Relaxed structures: BaBi2O4

Biaxial strain was applied to BaBi2O4 in the (100) plane. Positive strain is tensile. Indices refer to the conventional cell of the ordered crystal (C2/m). The atoms and the rest of the lattice relaxed, so that the only stress is the imposed one.

BaBi2O4 (C2/m), relaxed in LDA (SIESTA):
{"group": "C2/m", "cell": {"a": 18.964, "b": 4.411, "c": 5.954, "beta": 90.89}, "sites": [["Ba", "4i", 0.2272, 0, 0.2704], ["Bi", "4i", 0.0629, 0.5, 0.2673], ["Bi", "4i", 0.0989, 0, 0.7949], ["O", "4i", 0.0805, 0, 0.1648], ["O", "4i", 0.0882, 0.5, 0.9133], ["O", "4i", 0.1591, 0.5, 0.4459], ["O", "4i", 0.207, 0, 0.8358]]}

BaBi2O4 (C2/m), -1.2% biaxial strain in the (100) plane, relaxed in r2SCAN+D3(BJ) (our DFT code):
{"group": "C2/m", "cell": {"a": 19.797, "b": 4.376, "c": 6.078, "beta": 91.66}, "sites": [["Ba", "4i", 0.2312, 0, 0.2673], ["Bi", "4i", 0.0705, 0.5, 0.2659], ["Bi", "4i", 0.1001, 0, 0.8132], ["O", "4i", 0.0851, 0, 0.1647], ["O", "4i", 0.096, 0.5, 0.9272], ["O", "4i", 0.1628, 0.5, 0.4229], ["O", "4i", 0.202, 0, 0.8412]]}

BaBi2O4 (C2/m), -1.2% biaxial strain in the (100) plane, relaxed in rVV10 (our DFT code):
{"group": "C2/m", "cell": {"a": 19.77, "b": 4.452, "c": 6.154, "beta": 91.68}, "sites": [["Ba", "4i", 0.2314, 0, 0.2667], ["Bi", "4i", 0.0685, 0.5, 0.27], ["Bi", "4i", 0.0981, 0, 0.8119], ["O", "4i", 0.0824, 0, 0.1676], ["O", "4i", 0.0897, 0.5, 0.9232], ["O", "4i", 0.1638, 0.5, 0.424], ["O", "4i", 0.2021, 0, 0.8441]]}

BaBi2O4 (C2/m), -1.2% biaxial strain in the (100) plane, relaxed in r2SCAN+D3(BJ)-ATM (our DFT code):
{"group": "C2/m", "cell": {"a": 19.838, "b": 4.378, "c": 6.131, "beta": 91.94}, "sites": [["Ba", "4i", 0.2321, 0, 0.2663], ["Bi", "4i", 0.0714, 0.5, 0.2663], ["Bi", "4i", 0.0998, 0, 0.8173], ["O", "4i", 0.0857, 0, 0.1655], ["O", "4i", 0.0958, 0.5, 0.9297], ["O", "4i", 0.1639, 0.5, 0.4207], ["O", "4i", 0.2016, 0, 0.8441]]}

BaBi2O4 (C2/m), -1.2% biaxial strain in the (100) plane, relaxed in HSE06+D3(BJ) (our DFT code):
{"group": "C2/m", "cell": {"a": 19.51, "b": 4.332, "c": 5.941, "beta": 91.21}, "sites": [["Ba", "4i", 0.2299, 0, 0.2688], ["Bi", "4i", 0.068, 0.5, 0.2689], ["Bi", "4i", 0.0987, 0, 0.808], ["O", "4i", 0.0826, 0, 0.1649], ["O", "4i", 0.0929, 0.5, 0.9242], ["O", "4i", 0.1613, 0.5, 0.4242], ["O", "4i", 0.2014, 0, 0.8383]]}

BaBi2O4 (C2/m), -1.2% biaxial strain in the (100) plane, relaxed in LDA (SIESTA):
{"group": "C2/m", "cell": {"a": 19.252, "b": 4.358, "c": 5.881, "beta": 90.84}, "sites": [["Ba", "4i", 0.2254, 0, 0.2718], ["Bi", "4i", 0.0628, 0.5, 0.2672], ["Bi", "4i", 0.1007, 0, 0.7855], ["O", "4i", 0.0827, 0, 0.1624], ["O", "4i", 0.0858, 0.5, 0.9074], ["O", "4i", 0.158, 0.5, 0.4489], ["O", "4i", 0.2072, 0, 0.8322]]}

BaBi2O4 (C2/m), +1.2% biaxial strain in the (100) plane, relaxed in r2SCAN+D3(BJ) (our DFT code):
{"group": "C2/m", "cell": {"a": 19.543, "b": 4.482, "c": 6.225, "beta": 92.52}, "sites": [["Ba", "4i", 0.2357, 0, 0.2636], ["Bi", "4i", 0.0726, 0.5, 0.265], ["Bi", "4i", 0.0966, 0, 0.8289], ["O", "4i", 0.0845, 0, 0.1699], ["O", "4i", 0.0946, 0.5, 0.9325], ["O", "4i", 0.1675, 0.5, 0.4104], ["O", "4i", 0.1999, 0, 0.8485]]}

BaBi2O4 (C2/m), +1.2% biaxial strain in the (100) plane, relaxed in rVV10 (our DFT code):
{"group": "C2/m", "cell": {"a": 19.488, "b": 4.56, "c": 6.304, "beta": 92.56}, "sites": [["Ba", "4i", 0.2358, 0, 0.2628], ["Bi", "4i", 0.0705, 0.5, 0.2677], ["Bi", "4i", 0.0947, 0, 0.8266], ["O", "4i", 0.0812, 0, 0.1715], ["O", "4i", 0.0898, 0.5, 0.9287], ["O", "4i", 0.1681, 0.5, 0.4125], ["O", "4i", 0.2004, 0, 0.8503]]}

BaBi2O4 (C2/m), +1.2% biaxial strain in the (100) plane, relaxed in r2SCAN+D3(BJ)-ATM (our DFT code):
{"group": "C2/m", "cell": {"a": 19.607, "b": 4.484, "c": 6.28, "beta": 92.97}, "sites": [["Ba", "4i", 0.2367, 0, 0.2623], ["Bi", "4i", 0.0738, 0.5, 0.265], ["Bi", "4i", 0.0962, 0, 0.8327], ["O", "4i", 0.0853, 0, 0.1706], ["O", "4i", 0.0943, 0.5, 0.9347], ["O", "4i", 0.169, 0.5, 0.4072], ["O", "4i", 0.1991, 0, 0.8509]]}

BaBi2O4 (C2/m), +1.2% biaxial strain in the (100) plane, relaxed in HSE06+D3(BJ) (our DFT code):
{"group": "C2/m", "cell": {"a": 19.265, "b": 4.438, "c": 6.085, "beta": 91.89}, "sites": [["Ba", "4i", 0.234, 0, 0.2656], ["Bi", "4i", 0.0699, 0.5, 0.2681], ["Bi", "4i", 0.0959, 0, 0.8237], ["O", "4i", 0.082, 0, 0.1701], ["O", "4i", 0.0923, 0.5, 0.9301], ["O", "4i", 0.1653, 0.5, 0.414], ["O", "4i", 0.1999, 0, 0.8458]]}

BaBi2O4 (C2/m), +1.2% biaxial strain in the (100) plane, relaxed in LDA (SIESTA):
{"group": "C2/m", "cell": {"a": 18.749, "b": 4.463, "c": 6.024, "beta": 90.95}, "sites": [["Ba", "4i", 0.229, 0, 0.2687], ["Bi", "4i", 0.0633, 0.5, 0.2673], ["Bi", "4i", 0.0972, 0, 0.8034], ["O", "4i", 0.0789, 0, 0.1673], ["O", "4i", 0.0891, 0.5, 0.9171], ["O", "4i", 0.1606, 0.5, 0.4413], ["O", "4i", 0.2066, 0, 0.8396]]}

BaBi2O4 (C2/m), +2.4% biaxial strain in the (100) plane, relaxed in r2SCAN+D3(BJ) (our DFT code):
{"group": "C2/m", "cell": {"a": 19.455, "b": 4.535, "c": 6.299, "beta": 93.1}, "sites": [["Ba", "4i", 0.2379, 0, 0.2615], ["Bi", "4i", 0.074, 0.5, 0.2632], ["Bi", "4i", 0.0952, 0, 0.8353], ["O", "4i", 0.0848, 0, 0.1716], ["O", "4i", 0.0942, 0.5, 0.9341], ["O", "4i", 0.17, 0.5, 0.404], ["O", "4i", 0.1989, 0, 0.8512]]}

BaBi2O4 (C2/m), +2.4% biaxial strain in the (100) plane, relaxed in rVV10 (our DFT code):
{"group": "C2/m", "cell": {"a": 19.384, "b": 4.614, "c": 6.379, "beta": 93.11}, "sites": [["Ba", "4i", 0.2379, 0, 0.2609], ["Bi", "4i", 0.0717, 0.5, 0.2655], ["Bi", "4i", 0.0934, 0, 0.8327], ["O", "4i", 0.0814, 0, 0.1728], ["O", "4i", 0.0899, 0.5, 0.9303], ["O", "4i", 0.1703, 0.5, 0.4068], ["O", "4i", 0.1995, 0, 0.8527]]}

BaBi2O4 (C2/m), +2.4% biaxial strain in the (100) plane, relaxed in r2SCAN+D3(BJ)-ATM (our DFT code):
{"group": "C2/m", "cell": {"a": 19.535, "b": 4.537, "c": 6.355, "beta": 93.67}, "sites": [["Ba", "4i", 0.239, 0, 0.26], ["Bi", "4i", 0.0753, 0.5, 0.2626], ["Bi", "4i", 0.0947, 0, 0.8386], ["O", "4i", 0.0858, 0, 0.1719], ["O", "4i", 0.0938, 0.5, 0.9358], ["O", "4i", 0.1716, 0.5, 0.4004], ["O", "4i", 0.198, 0, 0.8532]]}

BaBi2O4 (C2/m), +2.4% biaxial strain in the (100) plane, relaxed in HSE06+D3(BJ) (our DFT code):
{"group": "C2/m", "cell": {"a": 19.175, "b": 4.49, "c": 6.157, "beta": 92.34}, "sites": [["Ba", "4i", 0.2361, 0, 0.2637], ["Bi", "4i", 0.0711, 0.5, 0.2668], ["Bi", "4i", 0.0946, 0, 0.8306], ["O", "4i", 0.0821, 0, 0.1722], ["O", "4i", 0.092, 0.5, 0.9324], ["O", "4i", 0.1675, 0.5, 0.4084], ["O", "4i", 0.1991, 0, 0.849]]}

BaBi2O4 (C2/m), +2.4% biaxial strain in the (100) plane, relaxed in LDA (SIESTA):
{"group": "C2/m", "cell": {"a": 18.574, "b": 4.516, "c": 6.095, "beta": 91.19}, "sites": [["Ba", "4i", 0.2309, 0, 0.2669], ["Bi", "4i", 0.0639, 0.5, 0.2662], ["Bi", "4i", 0.0955, 0, 0.8108], ["O", "4i", 0.0775, 0, 0.1686], ["O", "4i", 0.089, 0.5, 0.9192], ["O", "4i", 0.1626, 0.5, 0.4347], ["O", "4i", 0.2059, 0, 0.8433]]}

BaBi2O4 (C2/m), +2.4% biaxial strain in the (100) plane, other dimensions held, relaxed in r2SCAN+D3(BJ) (our DFT code):
{"group": "C2/m", "cell": {"a": 19.656, "b": 4.535, "c": 6.299, "beta": 92.09}, "sites": [["Ba", "4i", 0.2378, 0, 0.2623], ["Bi", "4i", 0.0752, 0.5, 0.2683], ["Bi", "4i", 0.0969, 0, 0.8406], ["O", "4i", 0.0865, 0, 0.1772], ["O", "4i", 0.096, 0.5, 0.9388], ["O", "4i", 0.1698, 0.5, 0.4071], ["O", "4i", 0.1996, 0, 0.8528]]}

BaBi2O4 (C2/m), +2.4% biaxial strain in the (100) plane, other dimensions held, relaxed in rVV10 (our DFT code):
{"group": "C2/m", "cell": {"a": 19.617, "b": 4.614, "c": 6.378, "beta": 92.13}, "sites": [["Ba", "4i", 0.2379, 0, 0.2616], ["Bi", "4i", 0.073, 0.5, 0.2699], ["Bi", "4i", 0.0951, 0, 0.8376], ["O", "4i", 0.0828, 0, 0.1779], ["O", "4i", 0.0916, 0.5, 0.9345], ["O", "4i", 0.1701, 0.5, 0.4091], ["O", "4i", 0.2, 0, 0.8543]]}

BaBi2O4 (C2/m), +2.4% biaxial strain in the (100) plane, other dimensions held, relaxed in r2SCAN+D3(BJ)-ATM (our DFT code):
{"group": "C2/m", "cell": {"a": 19.713, "b": 4.537, "c": 6.354, "beta": 92.46}, "sites": [["Ba", "4i", 0.2388, 0, 0.261], ["Bi", "4i", 0.0764, 0.5, 0.2686], ["Bi", "4i", 0.0966, 0, 0.8447], ["O", "4i", 0.0874, 0, 0.1784], ["O", "4i", 0.0959, 0.5, 0.9415], ["O", "4i", 0.1712, 0.5, 0.4047], ["O", "4i", 0.199, 0, 0.8551]]}

BaBi2O4 (C2/m), +2.4% biaxial strain in the (100) plane, other dimensions held, relaxed in HSE06+D3(BJ) (our DFT code):
{"group": "C2/m", "cell": {"a": 19.376, "b": 4.49, "c": 6.157, "beta": 91.57}, "sites": [["Ba", "4i", 0.2361, 0, 0.2642], ["Bi", "4i", 0.0722, 0.5, 0.2703], ["Bi", "4i", 0.096, 0, 0.8345], ["O", "4i", 0.0835, 0, 0.1762], ["O", "4i", 0.0933, 0.5, 0.9355], ["O", "4i", 0.1675, 0.5, 0.4097], ["O", "4i", 0.1994, 0, 0.8501]]}

BaBi2O4 (C2/m), +2.4% biaxial strain in the (100) plane, other dimensions held, relaxed in LDA (SIESTA):
{"group": "C2/m", "cell": {"a": 18.972, "b": 4.516, "c": 6.095, "beta": 90.93}, "sites": [["Ba", "4i", 0.2311, 0, 0.2671], ["Bi", "4i", 0.0663, 0.5, 0.2676], ["Bi", "4i", 0.0971, 0, 0.8135], ["O", "4i", 0.0805, 0, 0.1714], ["O", "4i", 0.0896, 0.5, 0.9197], ["O", "4i", 0.1636, 0.5, 0.4315], ["O", "4i", 0.2054, 0, 0.8431]]}
